Relaxed surfaces of Ti6CO2 (P-31m)

Miller indices refer to the conventional cell with roughly a = 5.1 Å, c = 4.7 Å. A slab's termination, or an adsorbate's site, needn't be the most stable one. Unless it was free, the lattice is the bulk crystal's, which may come from another functional.

A (0001) slab (3 C, 6 O and 18 Ti atoms), relaxed in PBEsol:
27
Lattice="5.1431 0 0 -2.5715 4.454 0 0 0 28.9553" pbc="T T F"
O 2.572 1.485 7.615
Ti 3.409 0.046 8.579
Ti 0.907 1.478 8.579
Ti 3.398 2.929 8.579
C 0 0 9.73
Ti -0.86 1.491 10.898
Ti 1.711 2.964 10.898
Ti -0.85 4.454 10.898
O 2.572 1.485 12.097
O 0 2.969 12.106
Ti 3.424 0 13.306
Ti 0.86 1.489 13.306
Ti -1.712 2.965 13.306
C 0 0 14.478
Ti 1.719 0 15.65
Ti -0.86 1.489 15.65
Ti 1.712 2.965 15.65
O 2.572 1.485 16.849
O 0 2.969 16.858
Ti 3.422 0 18.057
Ti 0.861 1.49 18.057
Ti 3.432 2.963 18.057
C 0 0 19.225
Ti -0.827 1.525 20.377
Ti 1.664 2.976 20.377
Ti -0.838 4.408 20.377
O 0 2.969 21.34

A (0001) slab (3 C, 6 O and 18 Ti atoms), relaxed in PBEsol with the first 9 atoms held:
27
Lattice="5.1431 0 0 -2.5715 4.454 0 0 0 27.7531" pbc="T T F"
Ti 3.424 0 12.102
Ti 0.86 1.489 12.102
Ti -1.712 2.965 12.102
C 0 0 13.275
Ti 1.719 0 14.449
Ti -0.86 1.489 14.449
Ti 1.712 2.965 14.449
O 2.572 1.485 15.651
O 0 2.969 15.651
Ti 3.481 0 7.358
Ti 0.831 1.439 7.358
Ti -1.74 3.015 7.358
C 0 0 8.545
Ti 1.727 0 9.689
Ti -0.864 1.496 9.689
Ti 1.708 2.958 9.689
O 2.572 1.485 10.897
O 0 2.969 10.897
Ti 3.422 0 16.849
Ti 0.861 1.491 16.849
Ti -1.711 2.963 16.849
C 0 0 18.067
Ti 1.791 0 19.155
Ti -0.896 1.551 19.155
Ti 1.676 2.903 19.155
O 2.572 1.485 20.074
O 0 2.969 20.074

A (10-10) slab (3 C, 6 O and 18 Ti atoms), relaxed in PBEsol:
27
Lattice="4.7518 0 0 0 5.1431 0 0 0 26.586" pbc="T T F"
O 2.376 0 7.382
Ti 3.516 1.567 7.477
Ti 1.235 3.576 7.477
C 0 2.572 8.749
Ti 1.201 0.872 8.847
Ti 3.551 4.271 8.847
Ti 3.589 1.704 10.309
Ti 1.163 3.439 10.309
O 2.376 0 10.354
Ti 1.167 0.871 11.809
O 2.376 2.572 11.794
Ti 3.584 4.272 11.809
C 0 0 13.293
Ti 3.571 1.714 13.293
Ti 1.181 3.429 13.293
Ti 1.167 0.871 14.777
O 2.376 2.572 14.792
Ti 3.584 4.272 14.777
O 2.376 0 16.232
Ti 3.589 1.704 16.277
Ti 1.163 3.439 16.277
Ti 1.201 0.872 17.739
Ti 3.551 4.271 17.739
C 0 2.572 17.837
Ti 3.516 1.567 19.109
Ti 1.235 3.576 19.109
O 2.376 0 19.204

A (11-21) slab (10 C, 20 O and 60 Ti atoms), relaxed in PBEsol:
90
Lattice="7.0022 0 0 -2.6717 13.7471 0 0 0 26.008" pbc="T T F"
C -2.518 13.677 8.059
O 0.252 3.733 8.328
O 2.178 5.938 8.344
O -1.039 10.387 8.28
Ti -1.114 12.389 8.319
O 0.825 12.757 8.251
Ti 5.217 3.498 8.436
Ti 2.023 7.971 8.438
Ti 3.206 1.082 8.481
Ti 0.146 5.74 8.502
Ti 3.901 10.244 8.482
Ti 0.463 1.751 8.703
Ti 2.774 12.957 8.683
Ti 2.326 3.915 8.761
Ti 4.178 6.094 8.782
Ti -0.84 8.439 8.775
Ti 0.999 10.664 8.761
C 3.757 2.677 9.574
C 2.448 9.517 9.655
Ti 5.192 1.498 10.513
Ti -1.199 10.608 10.539
Ti 0.658 12.9 10.508
Ti 0.102 3.802 10.569
Ti 1.995 6.046 10.594
Ti 3.884 8.338 10.6
O 0.277 1.699 10.718
O 2.748 13.154 10.7
O 4.07 6.274 10.804
O -1.05 8.535 10.799
Ti -2.163 13.355 10.768
Ti 2.345 1.932 10.929
Ti 4.254 4.199 10.945
Ti 2.918 11.085 10.932
Ti -0.874 6.473 10.966
Ti 1.018 8.728 10.952
C -0.793 12.203 11.82
C 0.553 5.319 11.92
Ti 0.097 1.844 12.779
Ti 1.978 4.139 12.846
Ti 0.636 11.025 12.791
Ti 2.543 13.304 12.769
Ti 3.859 6.43 12.868
Ti -1.25 8.728 12.867
O 2.164 2.064 12.992
O 4.055 4.354 13.016
O 0.834 8.942 13.015
O 2.714 11.223 12.993
Ti -2.205 11.437 13.141
Ti -0.312 13.735 13.14
Ti 4.241 2.278 13.162
Ti -0.879 4.574 13.229
Ti 1.005 6.861 13.239
Ti 2.912 9.14 13.217
C 5.666 1.099 14.088
C 4.34 7.962 14.188
Ti -2.581 13.692 15.042
Ti 1.965 2.219 15.063
Ti 3.874 4.486 15.079
Ti 0.629 9.079 15.076
Ti 2.53 11.437 15.056
O 2.149 0.144 15.204
Ti -1.291 6.81 15.24
O 4.597 11.629 15.209
O 5.942 4.719 15.29
O 0.8 7.011 15.308
Ti 4.224 0.371 15.414
Ti 6.117 2.616 15.439
Ti -0.337 11.827 15.408
Ti 1.027 4.919 15.495
Ti 2.89 7.265 15.5
Ti 4.747 9.557 15.469
C 2.462 3.741 16.434
C 1.099 10.648 16.353
Ti 2.041 0.324 17.226
Ti 3.893 2.502 17.247
Ti 2.549 9.5 17.247
Ti 4.388 11.725 17.233
Ti 5.757 4.666 17.305
Ti 0.774 7.207 17.325
Ti 6.074 0.678 17.506
Ti 3.013 5.335 17.527
Ti -0.354 9.921 17.526
Ti 1.002 2.92 17.572
Ti 1.525 12.194 17.57
O 4.042 0.48 17.664
O 5.967 2.684 17.68
Ti 4.662 7.776 17.689
O 4.587 9.778 17.728
O 2.723 7.408 17.757
C -0.937 6.488 17.949

A (10-11) slab (4 C, 8 O and 24 Ti atoms), relaxed in PBEsol with the first 15 atoms held:
36
Lattice="5.1431 0 0 2.5715 6.5129 0 0 0 27.1406" pbc="T T F"
Ti 1.712 2.295 11.119
C 2.572 0.421 11.402
Ti 6.003 5.059 11.686
O 5.143 3.17 11.944
Ti 4.291 1.277 12.205
Ti 3.431 4.05 12.763
Ti 1.712 0.259 13.291
Ti 5.995 3.031 13.849
O 5.143 1.139 14.11
Ti 6.855 5.762 14.368
C 2.572 3.888 14.652
Ti 3.431 2.013 14.936
O 2.572 0.124 15.194
Ti 4.291 4.744 15.455
Ti 0.86 1.004 16.013
Ti 3.393 2.608 7.609
O 2.375 0.852 7.65
C 5.192 3.529 8.018
Ti 4.285 5.397 8.026
Ti 0.749 1.599 8.536
O 2.538 6.212 8.669
Ti 1.741 4.336 8.96
Ti 3.385 0.541 9.473
Ti 4.273 3.31 10.051
Ti 3.425 6.074 10.626
O 2.567 4.182 10.861
Ti 1.697 3.756 16.531
Ti 3.442 0 17.095
O 5.109 4.647 17.353
Ti 4.283 2.739 17.698
C 5.179 0.85 17.905
Ti 3.377 5.475 18.184
O 2.587 3.606 18.507
Ti 1.75 1.741 18.589
Ti 6.097 4.524 19.077
Ti 4.245 0.64 19.629

A (21-31) slab (7 C, 14 O and 42 Ti atoms), relaxed in PBEsol with the first 23 atoms held:
63
Lattice="7.0022 0 0 2.4417 9.7964 0 0 0 25.6738" pbc="T T F"
O 5.39 0.204 10.788
Ti 0.461 0.454 10.911
Ti 3.864 7.519 11.188
Ti 8.021 8.024 11.446
Ti 1.981 5.292 11.723
O 4.054 5.542 11.846
Ti 6.127 5.788 11.977
C 4.33 9.326 12.11
Ti 7.094 3.067 12.244
O 2.165 3.313 12.375
Ti 4.238 3.563 12.498
Ti 5.2 0.831 12.775
Ti 2.355 1.336 13.033
Ti 5.758 8.4 13.31
O 7.832 8.651 13.433
Ti 2.903 8.897 13.563
C 5.666 2.638 13.697
Ti 3.87 6.175 13.831
O 5.943 6.421 13.962
Ti 8.016 6.672 14.085
Ti 1.975 3.939 14.362
Ti 6.133 4.445 14.62
Ti 7.094 1.713 14.897
O 7.246 3.685 7.477
Ti 5.287 3.617 7.664
Ti 2.165 3.941 7.799
C 2.515 9.794 7.908
Ti 3.295 1.373 8.147
Ti 7.413 1.883 8.343
O 5.934 9.112 8.479
Ti 3.991 8.812 8.651
C 3.756 3.206 8.889
Ti 7.88 9.358 8.86
O 4.034 6.907 9.11
Ti 2.005 6.688 9.198
Ti 6.108 7.169 9.396
Ti 7.114 4.382 9.582
Ti 4.219 5.001 9.828
Ti 5.175 2.211 10.107
O 7.268 2.415 10.293
Ti 2.342 2.706 10.38
C 7.527 6.196 10.493
Ti 5.741 9.756 10.642
O 2.152 1.948 14.994
Ti 4.227 2.217 15.15
C 2.476 5.763 15.325
Ti 7.644 9.263 15.44
O 2.721 9.548 15.498
Ti 4.813 9.766 15.69
Ti 5.781 6.949 15.992
Ti 2.866 7.597 16.234
Ti 3.883 4.764 16.429
Ti 7.981 5.309 16.648
O 5.972 5.004 16.693
Ti 2.051 2.605 16.912
C 6.231 8.759 16.911
Ti 6.065 3.051 17.085
O 4.052 2.844 17.288
Ti 0.099 0.383 17.407
Ti 4.212 0.824 17.689
Ti 7.829 8.086 18.022
Ti 4.704 8.433 18.155
O 2.736 8.439 18.326

A (2-1-12) slab (6 C, 12 O and 36 Ti atoms), relaxed in PBEsol:
54
Lattice="7.0022 0 0 0 8.908 0 0 0 23.9929" pbc="T T F"
C 5.236 4.454 7.444
Ti 3.725 0 7.507
Ti 3.68 3.028 7.517
Ti 3.68 5.88 7.517
O 1.681 2.989 7.7
O 1.681 5.919 7.7
Ti 6.64 2.999 7.921
Ti 6.64 5.909 7.921
Ti 6.38 0 8.045
Ti 1.766 1.47 9.049
Ti 1.766 7.438 9.049
Ti 1.777 4.454 9.124
C 3.185 0 9.429
O 6.702 1.504 9.351
O 6.702 7.404 9.351
Ti 4.63 1.506 9.641
Ti 4.67 4.454 9.649
Ti 4.63 7.402 9.641
Ti 6.899 0 10.796
Ti 6.927 2.945 10.826
Ti 6.927 5.963 10.826
O 4.853 2.971 11.112
O 4.853 5.937 11.112
C 1.322 4.454 11.168
Ti 2.743 0 11.422
Ti 2.774 2.977 11.407
Ti 2.774 5.931 11.407
Ti 5.011 1.477 12.586
Ti 5.042 4.454 12.571
Ti 5.011 7.431 12.586
C 6.463 0 12.825
O 2.932 1.483 12.881
O 2.932 7.425 12.881
Ti 0.858 1.509 13.167
Ti 0.886 4.454 13.197
Ti 0.858 7.399 13.167
Ti 3.115 0 14.344
Ti 3.155 2.948 14.352
Ti 3.155 5.96 14.352
O 1.083 2.95 14.642
C 4.6 4.454 14.563
O 1.083 5.958 14.642
Ti 6.008 0 14.869
Ti 6.019 2.984 14.944
Ti 6.019 5.924 14.944
Ti 1.405 4.454 15.948
Ti 1.145 1.455 16.071
Ti 1.145 7.453 16.071
O 6.105 1.465 16.293
O 6.105 7.443 16.293
C 2.549 0 16.549
Ti 4.105 1.426 16.476
Ti 4.06 4.454 16.486
Ti 4.105 7.482 16.476

A (21-31) slab (14 C, 28 O and 84 Ti atoms), relaxed in PBEsol:
126
Lattice="10.0962 0 0 -3.3869 13.5886 0 0 0 25.8077" pbc="T T F"
O 3.43 0.563 7.517
O 1.784 7.402 7.491
Ti 1.336 9.303 7.645
Ti 2.967 2.465 7.681
Ti 2.616 5.654 7.788
Ti 0.819 12.366 7.778
Ti 0.437 4.023 8.126
Ti -1.222 10.501 8.089
O 6.963 9.733 8.403
Ti -1.653 13.518 8.415
O 8.568 3.445 8.5
Ti 0.165 6.807 8.465
Ti 6.168 11.524 8.484
C 6.337 13.412 8.554
Ti 7.838 5.237 8.777
Ti 9.375 1.693 8.922
C 2.338 3.93 8.891
C 0.64 10.683 8.92
Ti 7.66 7.987 8.951
O 4.343 11.229 9.025
O 6 4.549 9.136
Ti 5.173 6.377 9.189
Ti 4.074 13.298 9.213
Ti 6.767 2.633 9.366
Ti 5.066 9.256 9.353
Ti 4.285 0.855 9.569
Ti 2.561 7.742 9.583
Ti 4.192 3.854 9.839
Ti 2.531 10.746 9.757
Ti 1.724 2.334 10.149
Ti 0.028 9.082 10.144
O 2.331 0.287 10.336
Ti -0.246 11.937 10.334
C 6.214 0.956 10.407
Ti 1.566 5.193 10.395
O 0.728 7.116 10.372
C 4.416 7.749 10.51
Ti 7.473 10.297 10.599
Ti 9.174 3.652 10.675
Ti -3.061 13.26 10.737
O -1.848 8.366 10.847
O -0.171 1.705 10.85
Ti -1.113 6.439 11.052
Ti 6.561 4.8 11.232
Ti 4.866 11.534 11.152
Ti 6.318 7.717 11.421
Ti 8.015 1.061 11.488
Ti 2.256 12.958 11.679
Ti 3.986 6.12 11.75
O 2.976 11.011 11.811
O 4.681 4.152 11.874
Ti 3.684 9.062 11.934
Ti 5.393 2.185 11.967
C 6.741 11.644 12.03
C 8.421 4.814 12.214
Ti 2.974 0.65 12.277
Ti 1.393 7.433 12.274
O 0.333 12.295 12.328
O 2.108 5.478 12.393
Ti 1.107 10.362 12.445
Ti 2.809 3.51 12.519
Ti 0.382 1.956 12.791
Ti -1.392 8.786 12.79
Ti 0.242 4.79 13.017
Ti -1.533 11.62 13.017
Ti 6.136 10.066 13.288
Ti 7.838 3.214 13.363
O 6.837 8.098 13.414
O 8.613 1.281 13.48
Ti 7.553 6.143 13.533
Ti 5.972 12.926 13.53
C 0.525 8.762 13.594
C 2.205 1.932 13.778
Ti 3.552 11.391 13.841
Ti 5.262 4.514 13.874
O 4.264 9.424 13.934
O 5.969 2.565 13.996
Ti 6.69 0.619 14.128
Ti 4.96 7.457 14.057
Ti 0.93 12.515 14.32
Ti 2.628 5.859 14.387
Ti 2.384 8.776 14.576
Ti 4.08 2.042 14.655
Ti -0.038 7.137 14.756
O 0.698 5.21 14.961
O -0.98 11.871 14.958
Ti 1.91 0.316 15.07
Ti -0.229 9.924 15.133
Ti 1.473 3.279 15.209
C 4.53 5.827 15.298
O 8.218 6.461 15.436
Ti 7.38 8.383 15.413
C 2.732 12.62 15.401
Ti 9.192 1.639 15.474
O 6.615 13.289 15.472
Ti 8.918 4.495 15.664
Ti 7.222 11.242 15.658
Ti 4.753 9.722 15.969
Ti 6.415 2.83 16.051
Ti 6.385 5.834 16.225
Ti 4.661 12.721 16.239
Ti 2.179 10.943 16.441
Ti 3.88 4.32 16.455
Ti 4.872 0.278 16.594
Ti 3.773 7.199 16.619
O 2.946 9.028 16.672
O 4.603 2.347 16.782
C 8.306 2.893 16.888
Ti 1.286 5.59 16.857
C 6.607 9.646 16.917
Ti -0.429 11.883 16.886
Ti 1.108 8.339 17.03
C 2.608 0.164 17.253
Ti 2.778 2.052 17.324
Ti -1.315 6.769 17.343
O 0.378 10.132 17.307
Ti 0.503 0.058 17.393
O 1.983 3.843 17.404
Ti 0.071 3.075 17.719
Ti -1.587 9.553 17.682
Ti 8.127 1.21 18.03
Ti 6.33 7.922 18.02
Ti 5.979 11.111 18.127
Ti 7.61 4.273 18.163
O 7.161 6.174 18.317
O 5.515 13.013 18.291

A (10-11) slab (8 C, 16 O and 48 Ti atoms), relaxed in PBEsol:
72
Lattice="7.0022 0 0 3.2246 9.5673 0 0 0 28.227" pbc="T T F"
Ti 6.924 1.839 7.546
Ti 2.652 2.185 8.102
Ti 4.992 3.848 8.617
O 2.954 4.109 8.595
Ti 3.078 8.629 8.592
O 8.078 8.725 8.765
Ti 6.039 8.788 8.939
C 4.636 7.269 9.033
Ti 7.906 4.019 9.069
C 6.428 2.588 9.301
Ti 4.991 1.073 9.45
Ti 3.102 5.896 9.584
O 2.916 1.127 9.763
O 8.06 5.959 9.754
Ti 0.851 1.24 10.036
Ti 6.019 6.064 10.056
Ti 3.094 3.086 10.589
Ti 8.22 7.847 10.599
Ti 4.094 8.051 11.091
Ti 5.966 3.294 11.17
Ti 3.136 0.329 11.652
Ti 8.244 5.097 11.716
O 1.06 0.399 11.932
O 6.172 5.203 11.949
Ti 5.982 0.513 12.198
Ti 4.102 5.32 12.189
C 2.681 3.822 12.487
C 7.769 8.607 12.494
Ti 1.253 2.333 12.77
Ti 6.352 7.106 12.765
O 6.176 2.427 13.035
O 4.28 7.224 13.016
Ti 4.1 2.534 13.299
Ti 9.217 7.329 13.289
Ti 6.361 4.343 13.848
Ti 4.468 9.14 13.844
Ti 2.211 4.556 14.383
Ti 7.321 9.353 14.378
Ti 6.357 1.595 14.928
Ti 4.464 6.367 14.938
O 4.28 1.702 15.192
O 2.399 6.472 15.21
Ti 2.202 1.795 15.457
Ti 7.329 6.59 15.462
C 0.774 0.307 15.74
C 5.912 5.089 15.733
Ti 4.475 3.616 16.029
Ti 9.579 8.376 16.038
O 2.394 3.729 16.295
O 7.509 8.493 16.278
Ti 5.437 8.599 16.511
Ti 7.321 3.8 16.574
Ti 4.49 0.835 17.057
Ti 2.586 5.645 17.136
Ti 0.361 1.043 17.638
Ti 5.461 5.849 17.628
Ti 2.603 2.889 18.19
Ti 7.662 7.632 18.171
O 7.541 3.002 18.464
O 5.621 7.737 18.473
Ti 3.577 7.8 18.643
Ti 5.466 3.056 18.777
C 4.028 1.541 18.926
Ti 2.551 0.11 19.158
C 9.046 6.427 19.194
Ti 7.642 4.908 19.288
O 5.603 4.971 19.462
O 0.501 0.02 19.632
Ti 5.464 0.281 19.61
Ti 3.601 5.067 19.635
Ti 0.803 1.943 20.125
Ti 3.533 2.289 20.681
